Relaxed structures from a DFT study of interstitial H in amorphous Ga-Zn oxide (Ga:Zn = 1:5)

They can include metastable forms and reference structures, such as a clean host or a free molecule. Learned potentials proposed many of the starting structures, and made any amorphous part.

A periodic cell (Ga12HO78Zn60, charge -1), relaxed in r2SCAN:
151
Lattice="12.3414 0 0 0 12.3414 0 0 0 12.3414" pbc="T T T"
Zn 3.525 7.586 0.048
Zn 6.289 2.575 0.355
O 0.888 3.861 0.362
Zn 3.167 10.252 0.354
Ga 0.243 11.733 0.352
Zn 2.847 2.802 0.604
Zn 6.431 10.899 0.617
O 4.807 3.757 0.741
O 4.542 11.55 0.712
Zn 11.934 8.344 0.829
O 8.066 2.195 0.868
Ga 1.524 5.509 0.91
Zn 8.688 8.159 0.977
O 9.553 11.968 1.026
Zn 9.175 3.796 1.322
O 0.124 6.587 1.329
O 6.922 9.091 1.342
Ga 6.256 7.364 1.534
O 2.85 8.724 1.497
O 0.037 10.224 1.468
O 12.315 0.75 1.573
O 7.85 6.462 1.651
Zn 0.21 2.738 1.835
O 10.255 8.639 1.933
Ga 8.332 0.697 1.954
Zn 10.415 10.594 2.11
Zn 4.502 5.034 2.198
O 6.981 11.853 2.206
O 2.172 2.429 2.314
O 10.985 3.702 2.428
O 2.582 5.376 2.412
Zn 1.565 9.85 2.624
Zn 11.506 5.599 2.681
Zn 4.524 11.849 2.717
O 5.009 6.935 2.789
Zn 1.581 0.718 2.985
O 8.175 3.902 3.179
Zn 3.907 8.548 3.247
Zn 7.049 10.091 3.245
O 2.503 11.474 3.236
Zn 11.098 0.594 3.291
O 4.674 1.251 3.468
O 9.197 1.258 3.515
Zn 8.166 5.857 3.455
O 5.054 10.097 3.514
Zn 3.511 2.78 3.78
O 4.983 4.153 3.834
Ga 10.024 8.159 3.767
Zn 9.766 3.106 3.941
O 10.076 6.282 3.866
O 10.315 11.271 3.925
O 8.327 8.74 4.038
Zn 6.648 3.251 4.191
Ga 2.14 5.402 4.241
O 0.242 1.107 4.334
O 2.239 9.038 4.286
O 0.386 6.003 4.356
Zn 5.178 5.993 4.694
O 11.421 8.745 4.756
O 2.114 3.705 4.908
Zn 0.77 7.885 4.897
O 7.029 5.973 4.996
Zn 8.706 12.256 4.979
O 7.165 11.093 5.108
Zn 0.441 2.779 5.192
O 3.393 6.384 5.175
Zn 2.395 10.933 5.164
Zn 4.833 1.048 5.367
O 10.883 3.368 5.465
Zn 11.051 5.418 5.484
Zn 5.325 10.489 5.476
Zn 11.283 10.564 5.463
O 6.453 2.104 5.698
Zn 8.138 9.573 5.798
H 3.833 2.313 5.891
O 5.144 8.754 6.24
O 3.959 11.768 6.184
O 0.725 11.007 6.306
Zn 3.416 7.975 6.39
Ga 7.689 6.441 6.611
O 8.829 0.924 6.694
O 1.501 7.939 6.723
O 9.724 10.493 6.657
O 9.373 5.738 6.766
Zn 10.332 2.143 6.914
O 1.014 2.263 7.048
Zn 2.86 3.089 6.974
O 7.964 8.199 7.183
Zn 0.602 0.362 7.263
Ga 7.203 1.628 7.286
O 12.034 5.324 7.303
Zn 1.395 6.243 7.578
Zn 0.631 9.477 7.565
O 6.301 5.957 7.774
Zn 5.851 8.137 7.907
Zn 9.66 8.898 7.876
Zn 4.316 0.164 8.041
O 11.142 0.652 8.009
O 2.623 4.777 8.06
Zn 9.503 11.853 8.146
O 6.253 0.331 8.193
Zn 0.12 3.536 8.154
Ga 10.372 5.253 8.178
Zn 4.363 5.62 8.304
O 3.91 7.487 8.361
O 11.45 8.552 8.406
O 3.637 1.971 8.499
O 10.431 3.438 8.462
O 7.604 2.884 8.605
Zn 6.87 4.556 9.04
O 1.515 9.816 9.244
O 1.215 0.395 9.275
O 9.407 10.177 9.396
Zn 9.228 2.414 9.643
O 1.235 6.807 9.579
Zn 2.652 8.276 9.562
Zn 2.066 2.092 9.719
O 6.337 8.605 9.702
O 10.534 6.15 9.778
Ga 11.893 7.458 9.815
O 3.952 11.588 9.834
O 8.844 0.509 9.903
Zn 11.723 0.876 9.856
Zn 4.771 2.585 9.921
O 4.975 4.514 9.868
Zn 6.937 0.249 10.033
O 0.767 3.582 9.98
Ga 2.099 11.313 10.046
Zn 1.988 5.076 10.095
Zn 5.091 9.995 10.343
Zn 7.959 9.521 10.389
Zn 11.022 10.022 10.38
O 7.648 5.42 10.559
Zn 6.694 7.084 10.805
O 10.711 2.087 11.021
O 5.884 1.527 11.123
O 3.586 9.049 11.126
O 6.727 10.901 11.068
Ga 9.261 6.018 11.181
O 11.478 11.694 11.205
O 3.193 2.022 11.3
O 11.664 8.489 11.295
O 8.613 7.796 11.424
Zn 11.657 3.709 11.482
Zn 4.257 0.404 11.574
Zn 9.74 0.407 11.645
Zn 4.697 5.07 11.66
O 2.751 5.814 11.839
O 1.892 11.51 11.897
O 10.079 4.777 12.233
O 5.391 6.833 12.279

A periodic cell (Ga12HO78Zn60, charge -1), relaxed in HSE06:
151
Lattice="12.3414 0 0 0 12.3414 0 0 0 12.3414" pbc="T T T"
Zn 3.528 7.588 0.054
Zn 3.166 10.249 0.337
Ga 0.239 11.719 0.344
Zn 6.287 2.571 0.353
O 0.887 3.869 0.359
Zn 2.853 2.82 0.597
Zn 6.42 10.895 0.626
O 4.806 3.765 0.732
O 4.536 11.548 0.713
Zn 11.918 8.335 0.816
O 8.06 2.203 0.886
Ga 1.522 5.51 0.912
Zn 8.673 8.151 0.99
O 9.565 11.979 1.03
Zn 9.182 3.798 1.323
O 0.132 6.589 1.336
O 6.911 9.086 1.346
Ga 6.25 7.366 1.542
O 2.853 8.732 1.495
O 0.036 10.215 1.459
O 12.316 0.74 1.554
O 7.834 6.465 1.664
Zn 0.219 2.73 1.823
O 10.249 8.637 1.928
Ga 8.341 0.7 1.954
Zn 10.417 10.588 2.104
Zn 4.495 5.035 2.195
O 7 11.855 2.199
O 2.175 2.424 2.3
O 10.995 3.703 2.42
O 2.575 5.368 2.413
Zn 1.563 9.843 2.623
Zn 11.516 5.599 2.691
Zn 4.494 11.841 2.718
O 5 6.938 2.786
Zn 1.574 0.719 2.97
O 8.19 3.91 3.193
Zn 3.903 8.561 3.245
O 2.481 11.469 3.234
Zn 11.097 0.588 3.272
Zn 7.044 10.104 3.251
O 4.638 1.234 3.48
O 9.201 1.257 3.514
Zn 8.177 5.86 3.465
O 5.051 10.103 3.523
Zn 3.509 2.785 3.772
O 4.988 4.153 3.822
Ga 10.031 8.162 3.76
Zn 9.782 3.101 3.931
O 10.084 6.291 3.868
O 10.319 11.272 3.915
O 8.338 8.743 4.027
Zn 6.661 3.287 4.218
Ga 2.141 5.394 4.242
O 0.233 1.123 4.306
O 2.237 9.038 4.289
O 0.394 6 4.362
Zn 5.177 5.99 4.678
O 11.428 8.746 4.743
O 2.109 3.7 4.897
Zn 0.774 7.883 4.905
O 7.027 5.969 5
Zn 8.7 12.261 4.979
O 7.168 11.088 5.111
Zn 0.441 2.771 5.196
O 3.39 6.372 5.177
Zn 2.39 10.939 5.162
Zn 4.843 1.06 5.369
O 10.885 3.371 5.468
Zn 11.05 5.415 5.49
Zn 5.325 10.49 5.484
Zn 11.279 10.561 5.453
O 6.472 2.11 5.7
Zn 8.145 9.565 5.787
H 3.892 2.379 5.897
O 3.962 11.779 6.183
O 5.136 8.766 6.26
O 0.72 11.01 6.308
Zn 3.421 7.956 6.395
Ga 7.692 6.433 6.611
O 8.827 0.929 6.696
O 1.502 7.936 6.729
O 9.723 10.493 6.65
O 9.368 5.726 6.774
Zn 10.326 2.148 6.918
Zn 2.857 3.078 6.98
O 1.011 2.261 7.051
O 7.973 8.187 7.172
Zn 0.594 0.359 7.279
Ga 7.207 1.636 7.29
O 12.031 5.33 7.311
Zn 1.395 6.241 7.586
Zn 0.642 9.475 7.566
O 6.304 5.951 7.768
Zn 5.855 8.115 7.907
Zn 9.657 8.914 7.876
Zn 4.324 0.162 8.045
O 11.136 0.653 8.012
O 2.62 4.773 8.069
Zn 9.497 11.857 8.14
O 6.258 0.344 8.195
Zn 0.128 3.544 8.155
Ga 10.373 5.245 8.176
Zn 4.363 5.611 8.31
O 3.907 7.473 8.364
O 11.449 8.579 8.426
O 3.634 1.962 8.506
O 10.439 3.438 8.466
O 7.612 2.893 8.599
Zn 6.871 4.56 9.046
O 1.531 9.819 9.237
O 1.211 0.388 9.282
O 9.396 10.182 9.396
Zn 9.231 2.41 9.643
O 1.224 6.806 9.583
Zn 2.65 8.271 9.561
Zn 2.067 2.079 9.725
O 6.339 8.602 9.7
O 10.523 6.159 9.764
Ga 11.886 7.457 9.809
O 3.949 11.58 9.834
O 8.842 0.513 9.912
Zn 11.716 0.865 9.858
Zn 4.758 2.582 9.931
O 4.978 4.508 9.873
Zn 6.938 0.25 10.037
O 0.772 3.575 9.98
Ga 2.101 11.31 10.045
Zn 1.976 5.078 10.096
Zn 5.093 9.989 10.341
Zn 7.952 9.525 10.389
Zn 11.026 10.014 10.357
O 7.651 5.43 10.556
Zn 6.703 7.095 10.823
O 10.716 2.084 11.022
O 5.88 1.525 11.127
O 3.59 9.039 11.123
O 6.719 10.901 11.074
Ga 9.26 6.024 11.172
O 11.477 11.681 11.2
O 3.192 2.011 11.305
O 11.654 8.48 11.286
O 8.614 7.795 11.434
Zn 11.656 3.709 11.477
Zn 4.259 0.395 11.567
Zn 9.754 0.408 11.646
Zn 4.695 5.081 11.658
O 2.746 5.818 11.845
O 1.882 11.497 11.888
O 10.074 4.783 12.221
O 5.392 6.835 12.287

A periodic cell (Ga12HO78Zn60, charge -1), relaxed in r2SCAN:
151
Lattice="12.3414 0 0 0 12.3414 0 0 0 12.3414" pbc="T T T"
O 5.307 6.876 0.028
Zn 3.446 7.585 0.03
Zn 6.292 2.631 0.27
Zn 3.164 10.251 0.291
Ga 0.243 11.644 0.287
Zn 2.728 2.786 0.553
O 0.83 3.825 0.573
Zn 6.378 10.93 0.602
O 4.498 11.595 0.714
O 4.864 3.8 0.79
Zn 11.876 8.287 0.819
O 8.052 2.22 0.86
Zn 8.673 8.195 0.916
Ga 1.46 5.494 1.135
O 9.616 12.062 1.142
Zn 9.157 3.846 1.304
O 6.918 9.133 1.33
O 0.035 0.698 1.451
O 0.092 6.622 1.546
Ga 6.251 7.392 1.503
O 2.819 8.778 1.485
O 0.022 10.177 1.454
O 7.863 6.527 1.663
O 10.208 8.659 1.936
Ga 8.296 0.761 1.982
Zn 0.198 2.725 2.064
Zn 10.45 10.584 2.12
O 6.966 11.889 2.206
O 2.408 2.32 2.318
Zn 4.531 5.037 2.309
O 10.878 3.752 2.427
O 2.592 5.299 2.576
Zn 1.5 9.767 2.655
Zn 4.327 11.773 2.692
Zn 11.472 5.562 2.818
O 5.054 6.965 2.843
Zn 1.576 0.679 2.862
Zn 11.038 0.628 3.054
O 8.192 3.951 3.194
Zn 3.895 8.546 3.151
Zn 7.037 10.108 3.152
O 2.36 11.412 3.323
Zn 8.223 5.886 3.421
O 5.057 10.087 3.45
O 9.146 1.249 3.571
O 4.624 0.952 3.781
O 0.134 1.63 3.826
Zn 3.718 2.627 3.759
Ga 10.007 8.207 3.76
O 4.943 4.124 3.918
O 10.45 11.34 3.934
Zn 9.74 3.096 3.975
O 10.076 6.352 3.985
O 8.333 8.897 4.041
O 2.281 8.918 4.304
Ga 2.267 5.208 4.402
Zn 6.709 3.718 4.46
O 0.453 5.782 4.472
O 11.497 8.771 4.625
Zn 6.094 0.626 4.838
Zn 5.249 6.479 4.805
Zn 0.743 7.726 4.831
O 7.058 5.84 5
O 2.325 3.468 5.068
Zn 8.956 12.187 5.072
Zn 2.365 10.849 5.233
O 7.069 11.297 5.16
Zn 0.418 2.803 5.262
O 3.411 6.275 5.337
Zn 5.223 10.28 5.399
O 10.833 3.346 5.533
Zn 11.327 10.517 5.465
Zn 11.03 5.374 5.57
O 6.584 2.26 5.733
Zn 8.063 9.647 5.79
O 5.279 8.389 5.854
Zn 3.285 8.057 6.215
O 0.683 11.065 6.312
O 3.89 11.263 6.377
Ga 7.707 6.4 6.623
O 9.681 10.521 6.58
O 1.356 7.964 6.668
O 8.865 0.883 6.765
O 9.357 5.673 6.833
Zn 10.395 2.135 7.037
Zn 2.785 3.12 6.965
O 0.901 2.257 7.07
O 7.96 8.198 7.1
Ga 7.327 1.766 7.327
Zn 0.613 0.344 7.395
O 12.024 5.349 7.35
Zn 1.377 6.291 7.57
Zn 0.599 9.494 7.576
O 6.267 5.971 7.733
Zn 5.811 8.14 7.736
Zn 4.285 0.049 7.872
O 2.613 4.821 7.949
Zn 9.613 8.917 7.866
O 11.139 0.581 8.102
Zn 4.292 5.781 8.094
O 3.852 7.728 8.089
O 3.573 1.889 8.243
Ga 10.378 5.196 8.238
Zn 9.499 11.841 8.226
O 6.161 0.706 8.34
Zn 0.266 3.637 8.284
O 7.935 3.036 8.514
O 11.397 8.669 8.503
O 10.614 3.41 8.574
Zn 6.809 4.497 8.992
H 5.289 3.809 9.054
O 1.579 9.89 9.16
O 1.26 0.486 9.326
Zn 5.15 2.253 9.422
O 9.252 10.18 9.366
O 1.251 6.867 9.544
Zn 2.682 8.318 9.489
O 6.232 8.58 9.568
Zn 2.189 2.187 9.698
Zn 9.345 2.451 9.752
O 10.46 6.206 9.762
Ga 11.883 7.447 9.828
O 3.997 11.645 9.807
Zn 11.771 0.861 9.934
O 8.873 0.558 9.994
Ga 2.147 11.357 10.006
Zn 7.014 0.169 10.122
O 0.949 3.731 10.085
Zn 2.249 5.245 10.139
O 4.313 5.752 10.074
Zn 5.065 10.004 10.27
Zn 10.899 9.958 10.341
Zn 7.871 9.312 10.394
O 7.441 5.523 10.478
Zn 6.002 6.885 10.487
O 5.918 1.508 11.089
O 10.813 2.085 11.105
Ga 9.083 6.056 11.112
O 3.583 9.044 11.09
O 6.714 10.822 11.059
O 11.424 11.619 11.185
O 3.245 2.088 11.274
O 11.716 8.506 11.296
O 8.745 7.864 11.4
Zn 11.718 3.744 11.547
Zn 4.262 0.479 11.563
Zn 9.794 0.436 11.726
Zn 4.513 5.022 11.774
O 1.896 11.493 11.847
O 9.946 4.756 12.099
O 2.579 5.875 12.088

A periodic cell (Ga12HO78Zn60, charge -1), relaxed in HSE06:
151
Lattice="12.3414 0 0 0 12.3414 0 0 0 12.3414" pbc="T T T"
O 5.31 6.882 0.033
Zn 3.45 7.589 0.032
Zn 6.285 2.625 0.272
Zn 3.166 10.249 0.275
Ga 0.244 11.636 0.287
Zn 2.723 2.798 0.553
O 0.831 3.834 0.572
Zn 6.371 10.921 0.607
O 4.496 11.589 0.714
O 4.861 3.804 0.785
Zn 11.868 8.283 0.813
O 8.044 2.224 0.875
Zn 8.663 8.184 0.928
Ga 1.461 5.498 1.134
O 9.63 12.074 1.149
Zn 9.161 3.846 1.303
O 6.911 9.127 1.335
O 0.036 0.689 1.446
O 0.024 10.172 1.449
O 0.096 6.621 1.545
Ga 6.247 7.391 1.51
O 2.823 8.786 1.483
O 7.851 6.529 1.679
O 10.205 8.66 1.933
Ga 8.303 0.762 1.981
Zn 0.205 2.723 2.058
Zn 10.456 10.582 2.12
O 6.983 11.887 2.197
O 2.404 2.31 2.313
Zn 4.525 5.031 2.319
O 10.884 3.754 2.421
O 2.583 5.289 2.575
Zn 1.508 9.772 2.651
Zn 4.318 11.767 2.695
Zn 11.478 5.566 2.824
O 5.048 6.967 2.84
Zn 1.562 0.679 2.857
Zn 11.032 0.63 3.046
Zn 3.89 8.552 3.149
O 8.198 3.954 3.207
Zn 7.033 10.112 3.152
O 2.352 11.416 3.323
Zn 8.229 5.882 3.432
O 5.057 10.087 3.452
O 9.143 1.247 3.57
O 4.624 0.944 3.78
O 0.124 1.632 3.82
Zn 3.715 2.617 3.752
Ga 10.013 8.208 3.754
O 4.942 4.108 3.912
O 10.454 11.344 3.929
Zn 9.75 3.091 3.965
O 10.08 6.359 3.984
O 8.346 8.904 4.034
O 2.28 8.923 4.307
Ga 2.27 5.203 4.4
Zn 6.706 3.726 4.467
O 0.46 5.781 4.476
O 11.497 8.769 4.622
Zn 6.098 0.634 4.83
Zn 5.256 6.508 4.802
Zn 0.745 7.728 4.838
O 7.056 5.845 5.007
O 2.324 3.468 5.065
Zn 8.955 12.185 5.073
Zn 2.355 10.855 5.233
O 7.067 11.296 5.16
Zn 0.42 2.797 5.259
O 3.414 6.274 5.322
Zn 5.219 10.283 5.399
O 10.835 3.348 5.531
Zn 11.324 10.516 5.454
Zn 11.027 5.37 5.574
O 6.596 2.256 5.733
Zn 8.068 9.642 5.782
O 5.282 8.393 5.855
Zn 3.287 8.041 6.217
O 0.674 11.065 6.317
O 3.886 11.266 6.373
Ga 7.709 6.401 6.623
O 9.678 10.525 6.574
O 1.359 7.96 6.672
O 8.865 0.887 6.765
O 9.351 5.67 6.841
Zn 10.386 2.146 7.039
Zn 2.778 3.124 6.965
O 0.898 2.26 7.07
O 7.967 8.194 7.092
Ga 7.328 1.762 7.326
Zn 0.604 0.348 7.402
O 12.017 5.353 7.356
Zn 1.37 6.29 7.576
Zn 0.608 9.49 7.579
O 6.271 5.97 7.729
Zn 5.814 8.125 7.738
Zn 4.286 0.049 7.872
O 2.614 4.824 7.944
Zn 9.614 8.935 7.864
O 11.134 0.591 8.106
Zn 4.29 5.785 8.107
O 3.854 7.728 8.088
O 3.579 1.89 8.238
Ga 10.376 5.2 8.238
Zn 9.499 11.847 8.225
O 6.167 0.703 8.336
Zn 0.258 3.64 8.283
O 7.927 3.028 8.514
O 11.398 8.672 8.503
O 10.606 3.419 8.576
Zn 6.82 4.501 8.989
H 5.285 3.821 9.101
O 1.582 9.892 9.162
O 1.262 0.48 9.326
Zn 5.16 2.242 9.411
O 9.255 10.182 9.367
O 1.242 6.868 9.546
Zn 2.678 8.317 9.486
O 6.237 8.579 9.566
Zn 2.2 2.177 9.701
Zn 9.346 2.443 9.75
O 10.457 6.21 9.756
Ga 11.878 7.449 9.822
O 3.992 11.637 9.802
Zn 11.772 0.851 9.934
O 8.873 0.558 10.004
Ga 2.147 11.355 10.006
Zn 7.015 0.172 10.129
O 0.958 3.725 10.076
Zn 2.244 5.249 10.137
O 4.31 5.757 10.08
Zn 5.07 10 10.27
Zn 10.907 9.956 10.336
Zn 7.872 9.314 10.394
O 7.449 5.528 10.475
Zn 6.006 6.885 10.489
O 5.914 1.504 11.092
O 10.821 2.086 11.101
Ga 9.085 6.062 11.109
O 3.588 9.038 11.085
O 6.712 10.82 11.062
O 11.428 11.615 11.188
O 3.233 2.066 11.287
O 11.707 8.497 11.291
O 8.743 7.863 11.409
Zn 11.722 3.744 11.543
Zn 4.263 0.47 11.557
Zn 9.812 0.444 11.73
Zn 4.513 5.044 11.787
O 1.887 11.479 11.84
O 9.943 4.765 12.094
O 2.577 5.881 12.092

A periodic cell (Ga12HO78Zn60, charge -1), relaxed in r2SCAN:
151
Lattice="12.3414 0 0 0 12.3414 0 0 0 12.3414" pbc="T T T"
Ga 0.294 11.667 0.182
Zn 6.547 2.597 0.32
Zn 3.026 10.11 0.368
Zn 2.978 2.802 0.531
O 0.936 3.797 0.462
Zn 6.313 10.842 0.623
O 4.928 3.744 0.739
Zn 12.061 8.237 0.686
Zn 9.359 3.59 0.757
O 4.421 11.441 0.772
Ga 1.595 5.46 0.952
Zn 8.682 8.072 0.985
O 8.228 1.924 1.114
O 0.15 10.096 1.188
O 0.156 6.513 1.307
O 6.859 8.975 1.267
O 9.758 11.975 1.334
O 0.153 0.706 1.35
Ga 6.216 7.229 1.435
O 2.775 8.508 1.352
O 7.83 6.376 1.618
Zn 0.131 2.714 1.858
O 10.297 8.485 1.932
Zn 10.595 10.386 1.98
Ga 8.334 0.49 2.244
O 10.73 3.685 2.215
Zn 4.522 4.92 2.216
O 2.52 2.379 2.268
O 6.964 11.663 2.258
O 2.593 5.257 2.468
Zn 11.367 5.545 2.522
O 4.925 6.885 2.667
Zn 4.393 11.779 2.743
Zn 1.626 0.797 2.783
Zn 1.039 10.168 2.94
Zn 11.159 0.459 3.043
Zn 3.631 8.495 3.096
Zn 6.871 9.866 3.109
Zn 8.134 5.588 3.365
O 2.405 11.558 3.354
O 4.935 9.965 3.5
O 8.056 3.693 3.571
O 11.592 11.001 3.574
O 4.774 1.055 3.689
O 0.092 1.778 3.655
O 9.28 0.877 3.838
Zn 3.695 2.636 3.791
Zn 9.759 2.915 3.843
O 10.011 6.222 3.783
Ga 9.953 8.089 3.78
O 4.944 4.173 3.942
O 8.427 9.096 3.965
O 2.015 9.054 4.215
Ga 2.158 5.231 4.278
O 0.373 5.816 4.353
Zn 6.527 3.243 4.504
Zn 5.164 6.143 4.616
O 7.028 6.292 4.812
Zn 0.667 7.764 4.852
O 11.227 8.549 5.005
O 2.282 3.526 5.067
O 3.336 6.349 5.133
Zn 0.371 2.778 5.217
Zn 2.356 11.003 5.238
Zn 5.468 0.499 5.356
Zn 10.959 5.333 5.397
Zn 5.13 10.229 5.446
Zn 11.236 10.509 5.391
O 6.852 11.333 5.424
Zn 8.535 0.054 5.495
O 10.776 3.3 5.482
Zn 7.971 9.734 5.726
O 6.107 2.191 6.013
O 5.113 8.506 6.154
O 0.663 11.12 6.306
O 3.965 11.656 6.259
Zn 3.339 7.825 6.426
O 9.6 10.844 6.392
Ga 7.679 6.55 6.475
O 9.299 5.706 6.635
O 1.413 7.9 6.691
O 0.839 2.26 7.038
Zn 10.149 2.303 7.047
Zn 2.69 3.175 6.985
O 8.035 8.314 7.044
O 8.545 1.2 7.088
O 11.943 5.257 7.278
Zn 0.439 0.364 7.399
Zn 0.698 9.537 7.468
Ga 7.011 2.228 7.629
O 6.31 5.994 7.642
Zn 1.28 6.213 7.573
Zn 9.64 9.188 7.708
Zn 5.81 8.054 7.875
Zn 4.311 0.221 7.99
O 11.016 0.814 8.146
O 2.583 4.841 8.09
Ga 10.253 5.332 8.108
Zn 12.283 3.514 8.199
O 3.513 2.032 8.307
Zn 4.405 5.546 8.32
O 3.903 7.408 8.356
O 11.415 8.966 8.43
Zn 9.312 12.182 8.422
O 6.062 0.918 8.598
O 10.2 3.563 8.658
Zn 6.967 4.429 8.758
O 1.654 9.832 9.1
O 1.134 0.418 9.309
O 9.246 10.391 9.264
O 10.473 6.493 9.491
O 1.182 6.878 9.543
Zn 2.689 8.265 9.543
O 6.331 8.668 9.596
Zn 2.048 2.122 9.657
Ga 11.899 7.667 9.683
Zn 4.869 2.406 9.803
O 5.104 4.389 9.779
O 3.983 11.635 9.774
O 0.744 3.621 9.947
Ga 2.148 11.335 9.935
Zn 11.652 0.978 9.996
Zn 1.975 5.13 10.065
O 7.819 5.623 10.106
O 8.797 0.768 10.209
Zn 9.197 2.702 10.153
Zn 10.914 10.125 10.239
Zn 6.928 0.315 10.271
Zn 5.077 10.031 10.298
Zn 7.941 9.545 10.358
Zn 6.683 7.096 10.647
Ga 9.367 6.236 10.965
H 7.76 4.395 11.109
O 3.63 9.017 11.08
O 6.714 10.884 11.099
O 3.19 2.039 11.186
O 11.532 8.565 11.216
O 11.355 11.726 11.187
O 5.772 1.441 11.339
O 10.806 2.181 11.313
O 8.565 7.885 11.395
O 7.968 3.516 11.519
Zn 11.81 3.859 11.48
Zn 4.751 4.915 11.574
Zn 4.143 0.377 11.674
O 2.771 5.711 11.805
O 1.957 11.471 11.773
Zn 9.745 0.559 11.962
O 10.288 5.042 11.986
O 5.455 6.719 12.118
Zn 3.609 7.492 12.29

A periodic cell (Ga12HO78Zn60, charge -1), relaxed in HSE06:
151
Lattice="12.3414 0 0 0 12.3414 0 0 0 12.3414" pbc="T T T"
Ga 0.297 11.658 0.185
Zn 6.543 2.602 0.314
Zn 3.037 10.111 0.35
Zn 2.977 2.821 0.526
O 0.935 3.808 0.465
Zn 6.31 10.837 0.625
O 4.918 3.753 0.732
Zn 12.039 8.235 0.683
Zn 9.357 3.597 0.761
O 4.422 11.444 0.768
Ga 1.59 5.467 0.956
Zn 8.668 8.066 0.991
O 8.211 1.952 1.141
O 0.148 10.092 1.188
O 0.147 0.699 1.344
O 0.156 6.516 1.313
O 2.791 8.52 1.349
O 6.853 8.974 1.275
O 9.756 11.982 1.325
Ga 6.213 7.234 1.448
O 7.819 6.381 1.634
Zn 0.132 2.709 1.853
O 10.288 8.495 1.926
Zn 10.6 10.394 1.978
Ga 8.341 0.503 2.234
O 10.737 3.687 2.214
Zn 4.511 4.924 2.214
O 6.985 11.668 2.242
O 2.52 2.366 2.256
O 2.582 5.25 2.47
Zn 11.375 5.545 2.536
O 4.921 6.882 2.668
Zn 4.383 11.776 2.742
Zn 1.613 0.796 2.774
Zn 1.035 10.171 2.945
Zn 11.155 0.461 3.043
Zn 3.634 8.516 3.092
Zn 6.88 9.889 3.109
Zn 8.136 5.601 3.385
O 2.397 11.562 3.352
O 4.941 9.974 3.505
O 8.062 3.71 3.601
O 11.591 11.007 3.569
O 4.775 1.052 3.683
O 0.089 1.777 3.652
O 9.281 0.878 3.829
Zn 3.694 2.631 3.774
Zn 9.758 2.918 3.842
O 10.018 6.233 3.787
Ga 9.96 8.095 3.772
O 4.941 4.168 3.932
O 8.43 9.085 3.958
O 2.017 9.058 4.215
Ga 2.161 5.222 4.281
O 0.381 5.808 4.359
Zn 6.522 3.252 4.51
Zn 5.161 6.134 4.605
O 7.022 6.298 4.827
Zn 0.678 7.76 4.856
O 11.239 8.552 4.985
O 2.281 3.518 5.062
O 3.335 6.33 5.143
Zn 0.368 2.778 5.213
Zn 2.354 11.015 5.237
Zn 5.476 0.498 5.342
Zn 10.952 5.334 5.405
Zn 11.249 10.504 5.384
O 6.86 11.321 5.403
Zn 8.539 0.044 5.491
O 10.777 3.302 5.485
Zn 5.135 10.233 5.452
Zn 7.984 9.722 5.717
O 6.121 2.181 6.01
O 5.108 8.522 6.173
O 0.664 11.12 6.313
O 3.97 11.664 6.253
Zn 3.348 7.81 6.427
O 9.606 10.833 6.377
Ga 7.68 6.553 6.482
O 9.292 5.703 6.647
O 1.419 7.899 6.694
O 0.832 2.264 7.037
Zn 2.679 3.175 6.987
O 8.043 8.311 7.042
O 8.548 1.19 7.083
Zn 10.139 2.307 7.052
O 11.937 5.264 7.284
Zn 0.438 0.368 7.406
Zn 0.702 9.531 7.473
Ga 7.013 2.21 7.627
O 6.311 5.995 7.644
Zn 1.277 6.215 7.577
Zn 9.642 9.205 7.707
Zn 5.804 8.037 7.882
Zn 4.31 0.22 7.992
O 11.017 0.816 8.148
O 2.576 4.838 8.09
Ga 10.25 5.328 8.11
Zn 12.287 3.525 8.2
O 3.515 2.031 8.304
Zn 4.399 5.542 8.323
O 3.895 7.399 8.361
O 11.416 8.959 8.432
Zn 9.315 12.19 8.43
O 6.068 0.902 8.591
O 10.203 3.563 8.657
Zn 6.96 4.436 8.768
O 1.653 9.838 9.101
O 1.139 0.416 9.31
O 9.251 10.393 9.269
O 10.466 6.488 9.489
O 1.17 6.877 9.543
Zn 2.677 8.266 9.538
O 6.332 8.664 9.598
Zn 2.057 2.115 9.66
Ga 11.888 7.659 9.679
Zn 4.867 2.408 9.8
O 5.092 4.392 9.784
O 3.976 11.628 9.771
O 0.749 3.614 9.947
Ga 2.147 11.334 9.938
Zn 11.658 0.969 9.993
Zn 1.963 5.133 10.066
O 7.816 5.621 10.126
O 8.797 0.763 10.214
Zn 9.2 2.695 10.158
Zn 10.924 10.116 10.233
Zn 6.925 0.317 10.274
Zn 7.935 9.549 10.349
Zn 5.078 10.026 10.295
Zn 6.695 7.106 10.668
Ga 9.365 6.234 10.962
H 7.771 4.392 11.108
O 3.63 9.01 11.071
O 6.709 10.882 11.099
O 3.189 2.03 11.191
O 11.531 8.555 11.208
O 11.368 11.717 11.184
O 5.772 1.447 11.334
O 10.811 2.174 11.308
O 8.572 7.884 11.398
O 7.971 3.516 11.516
Zn 11.81 3.851 11.481
Zn 4.752 4.933 11.576
Zn 4.151 0.375 11.664
O 2.762 5.719 11.811
O 1.949 11.461 11.769
Zn 9.77 0.543 11.948
O 10.285 5.04 11.976
O 5.457 6.727 12.131
Zn 3.61 7.496 12.291
